Relaxed structures from a DFT study of CH3NHCHCH2 adsorbed on Co/Si-terminated CoSi(100)

They can include metastable forms and reference structures, such as a clean host or a free molecule. Learned potentials proposed many of the starting structures, and made any amorphous part.

A slab (C3Co48H7NSi48), relaxed in rev-vdW-DF2 with the first 48 atoms held:
107
Lattice="12.4992 0 0 -3.1248 9.3744 0 0 0 25" pbc="T T F"
Co 0 2.219 6
Co 6.25 2.219 6
Co 3.125 5.344 6
Co 9.374 5.344 6
Co 0 8.469 6
Co 6.25 8.469 6
Si 0.983 0 6.055
Si 7.232 0 6.055
Si 4.107 3.125 6.055
Si 10.357 3.125 6.055
Si 0.983 6.25 6.055
Si 7.232 6.25 6.055
Si 4.687 0.58 6.874
Si 10.937 0.58 6.874
Co 2.468 1.562 6.929
Co 8.718 1.562 6.929
Si 1.562 3.704 6.874
Si 7.812 3.704 6.874
Co -0.657 4.687 6.929
Co 5.593 4.687 6.929
Si -1.562 6.829 6.874
Si 4.687 6.829 6.874
Co 2.468 7.812 6.929
Co 8.718 7.812 6.929
Co 4.687 2.468 8.21
Co 10.937 2.468 8.21
Co 1.562 5.593 8.21
Co 7.812 5.593 8.21
Co -1.562 8.718 8.21
Co 4.687 8.718 8.21
Si 0.58 1.562 8.264
Si 6.829 1.562 8.264
Si 3.704 4.687 8.264
Si 9.954 4.687 8.264
Si 0.58 7.812 8.264
Si 6.829 7.812 8.264
Co 5.344 0 9.139
Co 11.594 0 9.139
Si 3.125 0.983 9.084
Si 9.374 0.983 9.084
Co 2.219 3.125 9.139
Co 8.469 3.125 9.139
Si 0 4.107 9.084
Si 6.25 4.107 9.084
Co -0.906 6.25 9.139
Co 5.344 6.25 9.139
Si 3.125 7.232 9.084
Si 9.374 7.232 9.084
Co 0.02 2.215 10.423
Co 6.265 2.221 10.422
Co 3.132 5.34 10.425
Co 9.384 5.337 10.424
Co 0.011 8.468 10.424
Co 6.262 8.482 10.428
Si 7.234 0.008 10.497
Si 4.108 3.123 10.495
Si 10.361 3.128 10.486
Si 0.98 6.249 10.495
Si 7.23 6.243 10.493
Si -2.138 9.373 10.496
Si 4.695 0.576 11.301
Si 10.961 0.562 11.297
Co 2.497 1.54 11.314
Si 1.567 3.695 11.307
Si 7.831 3.686 11.327
Co -0.64 4.659 11.307
Co 5.596 4.666 11.3
Si -1.558 6.814 11.301
Si 4.681 6.833 11.287
Co 2.478 7.792 11.305
Co 8.731 7.772 11.311
Co 8.726 1.563 11.353
Co 4.755 2.505 12.624
Co 10.997 2.475 12.587
Co 1.604 5.615 12.613
Co 7.825 5.567 12.609
Co -1.518 8.728 12.61
Co 4.738 8.748 12.614
Si 0.621 1.544 12.848
Si 6.862 1.56 12.838
Si 9.971 4.644 12.851
Si 3.728 4.683 12.853
Si 0.611 7.796 12.86
Si 6.875 7.781 12.858
Co 2.215 3.075 13.415
Co -0.922 6.189 13.4
Co 5.319 6.234 13.37
Co 2.212 9.338 13.404
Co 8.49 9.305 13.395
Si 3.224 0.948 13.469
Si 9.517 0.891 13.46
Si 0.091 4.073 13.476
Si 6.279 4.096 13.509
Si 3.213 7.21 13.464
Si 9.463 7.159 13.467
Co 8.545 2.98 13.573
C 7.703 2.925 15.421
C 8.98 3.518 15.493
N 6.496 3.785 15.468
H 9.067 4.6 15.637
H 7.5 1.914 15.782
H 5.069 2.278 15.799
H 6.76 4.706 15.843
H 9.819 2.934 15.872
H 4.522 3.93 16.19
C 5.369 3.233 16.251
H 5.669 3.08 17.298

A slab (C3Co48H7NSi48), relaxed in rev-vdW-DF2 with the first 48 atoms held:
107
Lattice="12.4992 0 0 -3.1248 9.3744 0 0 0 25" pbc="T T F"
Co 0 2.219 6
Co 6.25 2.219 6
Co 3.125 5.344 6
Co 9.374 5.344 6
Co 0 8.469 6
Co 6.25 8.469 6
Si 0.983 0 6.055
Si 7.232 0 6.055
Si 4.107 3.125 6.055
Si 10.357 3.125 6.055
Si 0.983 6.25 6.055
Si 7.232 6.25 6.055
Si 4.687 0.58 6.874
Si 10.937 0.58 6.874
Co 2.468 1.562 6.929
Co 8.718 1.562 6.929
Si 1.562 3.704 6.874
Si 7.812 3.704 6.874
Co -0.657 4.687 6.929
Co 5.593 4.687 6.929
Si -1.562 6.829 6.874
Si 4.687 6.829 6.874
Co 2.468 7.812 6.929
Co 8.718 7.812 6.929
Co 4.687 2.468 8.21
Co 10.937 2.468 8.21
Co 1.562 5.593 8.21
Co 7.812 5.593 8.21
Co -1.562 8.718 8.21
Co 4.687 8.718 8.21
Si 0.58 1.562 8.264
Si 6.829 1.562 8.264
Si 3.704 4.687 8.264
Si 9.954 4.687 8.264
Si 0.58 7.812 8.264
Si 6.829 7.812 8.264
Co 5.344 0 9.139
Co 11.594 0 9.139
Si 3.125 0.983 9.084
Si 9.374 0.983 9.084
Co 2.219 3.125 9.139
Co 8.469 3.125 9.139
Si 0 4.107 9.084
Si 6.25 4.107 9.084
Co -0.906 6.25 9.139
Co 5.344 6.25 9.139
Si 3.125 7.232 9.084
Si 9.374 7.232 9.084
Co 0.013 2.232 10.428
Co 6.26 2.217 10.424
Co 3.144 5.34 10.423
Co 9.389 5.345 10.42
Co 0.01 8.463 10.425
Co 6.258 8.466 10.426
Si 4.111 3.123 10.497
Si 10.359 3.132 10.496
Si 7.232 6.249 10.493
Si 0.987 6.253 10.487
Si -2.144 9.369 10.492
Si 4.105 9.373 10.496
Si 4.693 0.564 11.302
Si 10.932 0.582 11.29
Co 2.483 1.523 11.312
Co 8.728 1.542 11.306
Si 1.586 3.688 11.299
Si 7.817 3.699 11.3
Co 5.62 4.664 11.314
Si -1.543 6.811 11.325
Si 4.693 6.819 11.309
Co 2.485 7.783 11.309
Co 8.721 7.791 11.3
Co -0.648 4.688 11.352
Co 4.734 2.48 12.612
Co 10.989 2.495 12.613
Co 1.622 5.599 12.591
Co 7.878 5.626 12.614
Co -1.545 8.696 12.608
Co 4.731 8.74 12.613
Si 3.747 4.67 12.849
Si 9.987 4.679 12.824
Si 0.626 1.534 12.856
Si 6.862 1.548 12.861
Si 0.6 7.767 12.856
Si 6.855 7.807 12.854
Co 2.241 3.056 13.397
Co 8.463 3.089 13.405
Co 5.343 6.198 13.417
Co 2.205 9.315 13.401
Co 8.446 9.359 13.378
Si 3.217 0.913 13.469
Si 9.462 0.962 13.465
Si 0.141 4.021 13.463
Si 6.353 4.075 13.472
Si 3.217 7.198 13.478
Si 9.412 7.233 13.502
Co -0.845 6.108 13.567
C -1.701 5.986 15.413
N 9.481 6.667 15.409
H 8.746 5.947 15.454
C -0.512 6.745 15.47
H -0.545 7.832 15.571
H 10.751 4.976 15.828
H 0.38 6.274 15.886
H -2.578 8.541 16.274
H 8.21 8.044 16.36
C 9.247 7.694 16.45
H 9.427 7.275 17.451

A slab (C3Co48H7NSi48), relaxed in rev-vdW-DF2 with the first 48 atoms held:
107
Lattice="12.4992 0 0 -3.1248 9.3744 0 0 0 25" pbc="T T F"
Co 0 2.219 6
Co 6.25 2.219 6
Co 3.125 5.344 6
Co 9.374 5.344 6
Co 0 8.469 6
Co 6.25 8.469 6
Si 0.983 0 6.055
Si 7.232 0 6.055
Si 4.107 3.125 6.055
Si 10.357 3.125 6.055
Si 0.983 6.25 6.055
Si 7.232 6.25 6.055
Si 4.687 0.58 6.874
Si 10.937 0.58 6.874
Co 2.468 1.562 6.929
Co 8.718 1.562 6.929
Si 1.562 3.704 6.874
Si 7.812 3.704 6.874
Co -0.657 4.687 6.929
Co 5.593 4.687 6.929
Si -1.562 6.829 6.874
Si 4.687 6.829 6.874
Co 2.468 7.812 6.929
Co 8.718 7.812 6.929
Co 4.687 2.468 8.21
Co 10.937 2.468 8.21
Co 1.562 5.593 8.21
Co 7.812 5.593 8.21
Co -1.562 8.718 8.21
Co 4.687 8.718 8.21
Si 0.58 1.562 8.264
Si 6.829 1.562 8.264
Si 3.704 4.687 8.264
Si 9.954 4.687 8.264
Si 0.58 7.812 8.264
Si 6.829 7.812 8.264
Co 5.344 0 9.139
Co 11.594 0 9.139
Si 3.125 0.983 9.084
Si 9.374 0.983 9.084
Co 2.219 3.125 9.139
Co 8.469 3.125 9.139
Si 0 4.107 9.084
Si 6.25 4.107 9.084
Co -0.906 6.25 9.139
Co 5.344 6.25 9.139
Si 3.125 7.232 9.084
Si 9.374 7.232 9.084
Co 0.01 2.216 10.422
Co 6.263 2.232 10.428
Co 9.397 5.338 10.419
Co 3.143 5.353 10.42
Co 0.009 8.467 10.426
Co 6.254 8.458 10.425
Si 0.981 0 10.494
Si 4.109 3.14 10.498
Si 10.361 3.121 10.496
Si 7.237 6.249 10.482
Si 0.984 6.254 10.494
Si 4.103 9.365 10.497
Si 4.679 0.594 11.282
Si 10.941 0.565 11.298
Co 2.475 1.547 11.302
Co 8.733 1.519 11.31
Si 1.566 3.699 11.295
Si 7.841 3.686 11.294
Co -0.631 4.664 11.31
Si -1.555 6.82 11.304
Co 2.47 7.795 11.323
Co 8.74 7.783 11.297
Co 5.601 4.694 11.358
Si 4.69 6.805 11.352
Co 4.738 2.515 12.611
Co 10.981 2.474 12.613
Co 1.63 5.615 12.599
Co 7.882 5.596 12.58
Co -1.521 8.744 12.612
Co 4.692 8.683 12.615
Si 6.875 1.537 12.848
Si 3.742 4.699 12.848
Si 10.002 4.666 12.849
Si 0.601 7.812 12.847
Si 6.847 7.771 12.783
Si 0.608 1.545 12.866
Co 5.299 0.024 13.364
Co 2.211 3.091 13.398
Co 8.498 3.052 13.393
Co -0.905 6.2 13.409
Co 8.446 9.307 13.399
Si 9.458 0.902 13.471
Si 3.202 0.976 13.455
Si 6.404 4.006 13.456
Si 0.102 4.077 13.465
Si 9.47 7.195 13.464
Co 5.456 6.09 13.611
Si 3.094 7.277 13.591
C 4.519 5.99 15.402
N 5.73 6.704 15.465
C 3.238 6.769 15.458
H 5.616 7.725 15.494
H 2.386 6.136 15.738
H 4.566 5.003 15.873
H 7.777 6.692 15.942
H 3.29 7.634 16.14
H 6.931 5.144 16.194
C 6.845 6.233 16.297
H 6.67 6.5 17.351

A slab (C3Co48H7NSi48), relaxed in rev-vdW-DF2 with the first 48 atoms held:
107
Lattice="12.4992 0 0 -3.1248 9.3744 0 0 0 25" pbc="T T F"
Co 0 2.219 6
Co 6.25 2.219 6
Co 3.125 5.344 6
Co 9.374 5.344 6
Co 0 8.469 6
Co 6.25 8.469 6
Si 0.983 0 6.055
Si 7.232 0 6.055
Si 4.107 3.125 6.055
Si 10.357 3.125 6.055
Si 0.983 6.25 6.055
Si 7.232 6.25 6.055
Si 4.687 0.58 6.874
Si 10.937 0.58 6.874
Co 2.468 1.562 6.929
Co 8.718 1.562 6.929
Si 1.562 3.704 6.874
Si 7.812 3.704 6.874
Co -0.657 4.687 6.929
Co 5.593 4.687 6.929
Si -1.562 6.829 6.874
Si 4.687 6.829 6.874
Co 2.468 7.812 6.929
Co 8.718 7.812 6.929
Co 4.687 2.468 8.21
Co 10.937 2.468 8.21
Co 1.562 5.593 8.21
Co 7.812 5.593 8.21
Co -1.562 8.718 8.21
Co 4.687 8.718 8.21
Si 0.58 1.562 8.264
Si 6.829 1.562 8.264
Si 3.704 4.687 8.264
Si 9.954 4.687 8.264
Si 0.58 7.812 8.264
Si 6.829 7.812 8.264
Co 5.344 0 9.139
Co 11.594 0 9.139
Si 3.125 0.983 9.084
Si 9.374 0.983 9.084
Co 2.219 3.125 9.139
Co 8.469 3.125 9.139
Si 0 4.107 9.084
Si 6.25 4.107 9.084
Co -0.906 6.25 9.139
Co 5.344 6.25 9.139
Si 3.125 7.232 9.084
Si 9.374 7.232 9.084
Co 0.008 2.216 10.426
Co 6.263 2.215 10.421
Co 9.39 5.342 10.424
Co 3.14 5.36 10.431
Co 0.012 8.467 10.423
Co 6.263 8.464 10.422
Si 4.109 3.125 10.482
Si 10.356 3.123 10.497
Si 7.238 6.247 10.494
Si 0.985 6.257 10.496
Si -2.143 9.373 10.492
Si 4.104 9.371 10.503
Si 4.701 0.573 11.32
Si 10.939 0.566 11.306
Co 2.473 1.549 11.296
Co 8.731 1.525 11.316
Si 1.563 3.7 11.303
Si 7.825 3.686 11.301
Co 5.615 4.647 11.307
Co -0.64 4.664 11.31
Si -1.556 6.821 11.303
Si 4.718 6.814 11.285
Co 8.74 7.785 11.315
Co 2.476 7.805 11.375
Co 4.723 2.488 12.592
Co 10.98 2.485 12.612
Co 1.615 5.609 12.604
Co 7.871 5.604 12.605
Co -1.51 8.75 12.616
Co 4.727 8.699 12.618
Si 0.606 1.556 12.841
Si 3.741 4.668 12.845
Si 0.602 7.806 12.819
Si 6.851 1.53 12.861
Si 9.995 4.671 12.86
Si 6.868 7.797 12.855
Si 3.184 0.983 13.44
Co 2.203 3.09 13.423
Co 8.465 3.064 13.402
Co -0.902 6.21 13.407
Co 5.39 6.172 13.368
Co 8.466 9.322 13.409
Si 9.463 0.941 13.481
Si 6.363 4.043 13.463
Si 0.09 4.084 13.476
Si 3.276 7.119 13.509
Si 9.482 7.197 13.479
Co 2.203 9.325 13.542
H 1.871 6.429 15.361
N 2.615 7.143 15.377
C 1.97 8.478 15.381
C 5.875 0.275 15.481
H 6.957 0.221 15.617
H 0.945 8.451 15.76
H 5.405 1.172 15.889
H 3.92 5.808 16.343
H 4.446 7.513 16.362
C 3.58 6.846 16.46
H 3.109 6.988 17.444

A slab (C3Co48H7NSi48), relaxed in rev-vdW-DF2 with the first 48 atoms held:
107
Lattice="12.4992 0 0 -3.1248 9.3744 0 0 0 25" pbc="T T F"
Co 0 2.219 6
Co 6.25 2.219 6
Co 3.125 5.344 6
Co 9.374 5.344 6
Co 0 8.469 6
Co 6.25 8.469 6
Si 0.983 0 6.055
Si 7.232 0 6.055
Si 4.107 3.125 6.055
Si 10.357 3.125 6.055
Si 0.983 6.25 6.055
Si 7.232 6.25 6.055
Si 4.687 0.58 6.874
Si 10.937 0.58 6.874
Co 2.468 1.562 6.929
Co 8.718 1.562 6.929
Si 1.562 3.704 6.874
Si 7.812 3.704 6.874
Co -0.657 4.687 6.929
Co 5.593 4.687 6.929
Si -1.562 6.829 6.874
Si 4.687 6.829 6.874
Co 2.468 7.812 6.929
Co 8.718 7.812 6.929
Co 4.687 2.468 8.21
Co 10.937 2.468 8.21
Co 1.562 5.593 8.21
Co 7.812 5.593 8.21
Co -1.562 8.718 8.21
Co 4.687 8.718 8.21
Si 0.58 1.562 8.264
Si 6.829 1.562 8.264
Si 3.704 4.687 8.264
Si 9.954 4.687 8.264
Si 0.58 7.812 8.264
Si 6.829 7.812 8.264
Co 5.344 0 9.139
Co 11.594 0 9.139
Si 3.125 0.983 9.084
Si 9.374 0.983 9.084
Co 2.219 3.125 9.139
Co 8.469 3.125 9.139
Si 0 4.107 9.084
Si 6.25 4.107 9.084
Co -0.906 6.25 9.139
Co 5.344 6.25 9.139
Si 3.125 7.232 9.084
Si 9.374 7.232 9.084
Co 0.011 2.21 10.421
Co 6.256 2.216 10.424
Co 3.143 5.343 10.421
Co 9.394 5.368 10.428
Co 0.012 8.46 10.418
Co 6.266 8.47 10.427
Si 4.107 3.122 10.497
Si 10.357 3.13 10.473
Si 0.989 6.247 10.491
Si 7.237 6.27 10.504
Si -2.148 9.358 10.511
Si 4.106 9.373 10.491
Si 4.689 0.565 11.304
Si 10.94 0.576 11.326
Co 2.486 1.52 11.308
Co 8.718 1.555 11.292
Si 1.581 3.687 11.293
Si 7.808 3.704 11.295
Co -0.631 4.647 11.298
Co 5.606 4.666 11.307
Si -1.535 6.816 11.296
Si 4.696 6.822 11.301
Co 2.489 7.785 11.312
Co 8.725 7.815 11.426
Co 4.727 2.481 12.615
Co 10.968 2.506 12.579
Co 1.632 5.602 12.598
Co 7.861 5.601 12.593
Co -1.529 8.691 12.631
Co 4.737 8.75 12.611
Si 0.601 1.539 12.79
Si 6.853 1.557 12.843
Si 9.987 4.675 12.832
Si 0.618 7.796 12.849
Si 6.859 7.82 12.843
Si 3.749 4.665 12.863
Si 9.406 1.006 13.438
Co 2.215 3.055 13.396
Co 8.445 3.098 13.417
Si 0.122 4.037 13.446
Co -0.832 6.157 13.359
Co 5.345 6.213 13.402
Co 2.216 9.32 13.405
Si 3.206 0.926 13.479
Si 6.335 4.087 13.472
Si 3.233 7.197 13.473
Co 11.525 0.05 13.592
Si 9.544 7.072 13.585
C 8.959 7.209 15.43
C 8.212 8.503 15.38
H 0.586 0.197 15.543
N 12.068 0.325 15.484
H 8.303 6.365 15.684
H 7.208 8.562 15.814
H -0.408 2.366 15.977
H 10.506 1.568 16.132
H 9.813 7.227 16.127
C 11.584 1.446 16.297
H 11.783 1.259 17.364
